Relaxed structures: P4/nmm Bi2OS2(001) on Pnma BaH2(001)

5 cells of Bi2OS2(001) on 3 of BaH2(001), with [100] along [010]; the film is strained by +4.5% and +2.5% in the plane and −2.2% along its normal. The learned potential PET-MAD placed the film on the substrate, for up to three pairs of terminations. DFT then relaxed up to 6 Å on each side of the interface, with the rest of the substrate held and the rest of the film rigid, and the same atoms of each slab alone.

The interface (30 Ba, 40 Bi, 60 H, 20 O and 40 S atoms), relaxed in r2SCAN+rVV10:
190
Lattice="4.1273 0 0 0 20.2392 0 0 0 57.6" pbc="T T F"
H 1.046 6.551 6.508
H 1.046 13.297 6.508
H 1.046 20.043 6.508
Ba 3.101 5.079 6.731
Ba 3.101 11.825 6.731
Ba 3.101 18.571 6.731
H 3.098 2.511 6.934
H 3.098 9.258 6.934
H 3.098 16.004 6.934
H 1.034 4.31 8.092
H 1.034 11.056 8.092
H 1.034 17.803 8.092
Ba 1.034 1.731 8.386
Ba 1.034 8.478 8.386
Ba 1.034 15.224 8.386
H 3.092 6.496 8.992
H 3.092 13.242 8.992
H 3.092 19.989 8.992
H 3.093 3.169 10.035
H 3.093 9.916 10.035
H 3.093 16.662 10.035
Ba 1.033 5.122 10.557
Ba 1.033 11.869 10.557
Ba 1.033 18.615 10.557
H 1.031 0.974 10.901
H 1.031 7.721 10.901
H 1.031 14.467 10.901
H 3.095 5.764 11.98
H 3.095 12.511 11.98
H 3.095 19.257 11.98
Ba 3.095 1.619 12.324
Ba 3.095 8.365 12.324
Ba 3.095 15.112 12.324
H 1.032 3.572 12.857
H 1.032 10.318 12.857
H 1.032 17.065 12.857
H 1.032 0.199 13.919
H 1.032 6.945 13.919
H 1.032 13.692 13.919
Ba 3.095 4.992 14.452
Ba 3.095 11.739 14.452
Ba 3.095 18.485 14.452
H 3.095 2.391 14.796
H 3.095 9.137 14.796
H 3.095 15.884 14.796
H 1.032 4.355 15.893
H 1.032 11.102 15.893
H 1.032 17.848 15.893
Ba 1.032 1.754 16.238
Ba 1.032 8.501 16.238
Ba 1.032 15.247 16.238
H 3.095 6.548 16.771
H 3.095 13.294 16.771
H 3.095 20.04 16.771
H 3.095 3.174 17.832
H 3.095 9.921 17.832
H 3.095 16.667 17.832
Ba 1.032 5.127 18.365
Ba 1.032 11.874 18.365
Ba 1.032 18.62 18.365
H 1.032 0.982 18.709
H 1.032 7.729 18.709
H 1.032 14.475 18.709
H 3.096 5.74 19.825
H 3.097 12.508 19.789
H 3.099 19.212 19.864
Ba 3.1 1.617 20.131
Ba 3.094 8.37 20.133
Ba 3.098 15.109 20.111
H 1.032 10.299 20.645
H 1.037 17.047 20.736
H 1.041 3.543 20.766
H 1.041 13.676 21.627
H 1.044 0.169 21.715
H 1.026 6.977 21.698
Ba 3.096 5.101 22.343
Ba 3.112 11.731 22.252
Ba 3.114 18.459 22.383
H 3.124 2.472 22.577
H 3.09 9.169 22.598
H 3.112 15.812 22.622
H 1.056 11.077 23.623
H 1.052 17.61 23.811
Ba 1.063 1.794 23.873
H 1.03 4.371 23.896
Ba 1.048 15.028 23.909
Ba 1.021 8.485 24.002
H 3.075 6.966 24.262
H 3.137 0.223 24.539
H 3.111 13.429 24.526
S 0.821 10.53 26.895
S 0.807 2.491 26.995
S 0.87 6.611 27.043
Bi 3.2 4.626 27.097
Bi 3.164 12.627 27.057
S 0.843 14.652 27.096
Bi 3.148 0.454 27.201
Bi 3.195 16.746 27.235
S 0.854 18.709 27.189
Bi 3.146 8.575 27.294
S 3.019 4.565 29.579
S 3.024 12.604 29.609
S 3.003 0.515 29.725
S 2.997 8.592 29.736
S 2.991 16.669 29.68
Bi 0.856 2.504 30.954
Bi 0.856 6.551 30.954
Bi 0.856 10.599 30.954
Bi 0.856 14.647 30.954
Bi 0.856 18.695 30.954
O 0.9 0.489 32.161
O 2.967 2.508 32.151
O 0.9 4.537 32.161
O 2.967 6.556 32.151
O 0.9 8.585 32.161
O 2.967 10.604 32.151
O 0.9 12.633 32.161
O 2.967 14.651 32.151
O 0.9 16.68 32.161
O 2.967 18.699 32.151
Bi 2.913 0.474 33.364
Bi 2.913 4.522 33.364
Bi 2.913 8.57 33.364
Bi 2.913 12.618 33.364
Bi 2.913 16.666 33.364
S 0.931 2.517 34.665
S 0.931 6.565 34.665
S 0.931 10.613 34.665
S 0.931 14.661 34.665
S 0.931 18.708 34.665
Bi 1.021 2.537 37.16
Bi 1.021 6.585 37.16
Bi 1.021 10.633 37.16
Bi 1.021 14.68 37.16
Bi 1.021 18.728 37.16
S 2.867 0.478 37.45
S 2.867 4.525 37.45
S 2.867 8.573 37.45
S 2.867 12.621 37.45
S 2.867 16.669 37.45
S 0.789 2.482 40.487
S 0.789 6.53 40.487
S 0.789 10.578 40.487
S 0.789 14.626 40.487
S 0.789 18.674 40.487
Bi 3.051 0.498 40.77
Bi 3.051 4.545 40.77
Bi 3.051 8.593 40.77
Bi 3.051 12.641 40.77
Bi 3.051 16.689 40.77
S 2.986 0.488 43.261
S 2.986 4.536 43.261
S 2.986 8.584 43.261
S 2.986 12.632 43.261
S 2.986 16.68 43.261
Bi 0.856 2.504 44.573
Bi 0.856 6.551 44.573
Bi 0.856 10.599 44.573
Bi 0.856 14.647 44.573
Bi 0.856 18.695 44.573
O 0.9 0.489 45.78
O 2.967 2.508 45.771
O 0.9 4.537 45.78
O 2.967 6.556 45.771
O 0.9 8.585 45.78
O 2.967 10.604 45.771
O 0.9 12.633 45.78
O 2.967 14.651 45.771
O 0.9 16.68 45.78
O 2.967 18.699 45.771
Bi 2.913 0.474 46.983
Bi 2.913 4.522 46.983
Bi 2.913 8.57 46.983
Bi 2.913 12.618 46.983
Bi 2.913 16.666 46.983
S 0.94 2.513 48.261
S 0.94 6.561 48.261
S 0.94 10.609 48.261
S 0.94 14.657 48.261
S 0.94 18.705 48.261
Bi 1.086 2.524 50.733
Bi 1.086 6.572 50.733
Bi 1.086 10.619 50.733
Bi 1.086 14.667 50.733
Bi 1.086 18.715 50.733
S 2.852 0.493 50.954
S 2.852 4.541 50.954
S 2.852 8.589 50.954
S 2.852 12.636 50.954
S 2.852 16.684 50.954

The strained slab of P4/nmm Bi2OS2(001) alone (40 Bi, 20 O and 40 S atoms), relaxed in r2SCAN+rVV10:
100
Lattice="4.1273 0 0 0 20.2392 0 0 0 38.4" pbc="T T F"
S 0.852 2.527 7.215
S 0.851 6.576 7.215
S 0.851 10.623 7.217
S 0.85 14.671 7.214
S 0.85 18.718 7.213
Bi 3.215 0.506 7.432
Bi 3.216 4.555 7.435
Bi 3.216 8.604 7.436
Bi 3.215 12.652 7.436
Bi 3.214 16.697 7.434
S 3.065 0.499 9.904
S 3.064 4.548 9.905
S 3.064 8.594 9.906
S 3.065 12.641 9.905
S 3.063 16.69 9.904
Bi 0.919 2.507 11.187
Bi 0.919 6.555 11.187
Bi 0.919 10.603 11.187
Bi 0.919 14.65 11.187
Bi 0.919 18.698 11.187
O 0.964 0.492 12.394
O 3.031 2.511 12.385
O 0.964 4.54 12.394
O 3.031 6.559 12.385
O 0.964 8.588 12.394
O 3.031 10.607 12.385
O 0.964 12.636 12.394
O 3.031 14.655 12.385
O 0.964 16.684 12.394
O 3.031 18.703 12.385
Bi 2.976 0.478 13.597
Bi 2.976 4.526 13.597
Bi 2.976 8.573 13.597
Bi 2.976 12.621 13.597
Bi 2.976 16.669 13.597
S 0.994 2.521 14.899
S 0.994 6.568 14.899
S 0.994 10.616 14.899
S 0.994 14.664 14.899
S 0.994 18.712 14.899
Bi 1.084 2.54 17.393
Bi 1.084 6.588 17.393
Bi 1.084 10.636 17.393
Bi 1.084 14.684 17.393
Bi 1.084 18.732 17.393
S 2.931 0.481 17.683
S 2.931 4.529 17.683
S 2.931 8.577 17.683
S 2.931 12.624 17.683
S 2.931 16.672 17.683
S 0.853 2.486 20.72
S 0.853 6.534 20.72
S 0.853 10.581 20.72
S 0.853 14.629 20.72
S 0.853 18.677 20.72
Bi 3.114 0.501 21.003
Bi 3.114 4.549 21.003
Bi 3.114 8.597 21.003
Bi 3.114 12.645 21.003
Bi 3.114 16.692 21.003
S 3.05 0.492 23.494
S 3.05 4.539 23.494
S 3.05 8.587 23.494
S 3.05 12.635 23.494
S 3.05 16.683 23.494
Bi 0.919 2.507 24.806
Bi 0.919 6.555 24.806
Bi 0.919 10.603 24.806
Bi 0.919 14.65 24.806
Bi 0.919 18.698 24.806
O 0.964 0.492 26.013
O 3.031 2.511 26.004
O 0.964 4.54 26.013
O 3.031 6.559 26.004
O 0.964 8.588 26.013
O 3.031 10.607 26.004
O 0.964 12.636 26.013
O 3.031 14.655 26.004
O 0.964 16.684 26.013
O 3.031 18.703 26.004
Bi 2.976 0.478 27.216
Bi 2.976 4.526 27.216
Bi 2.976 8.573 27.216
Bi 2.976 12.621 27.216
Bi 2.976 16.669 27.216
S 1.003 2.517 28.494
S 1.003 6.565 28.494
S 1.003 10.613 28.494
S 1.003 14.66 28.494
S 1.003 18.708 28.494
Bi 1.15 2.527 30.967
Bi 1.15 6.575 30.967
Bi 1.15 10.623 30.967
Bi 1.15 14.671 30.967
Bi 1.15 18.718 30.967
S 2.915 0.496 31.188
S 2.915 4.544 31.188
S 2.915 8.592 31.188
S 2.915 12.64 31.188
S 2.915 16.688 31.188
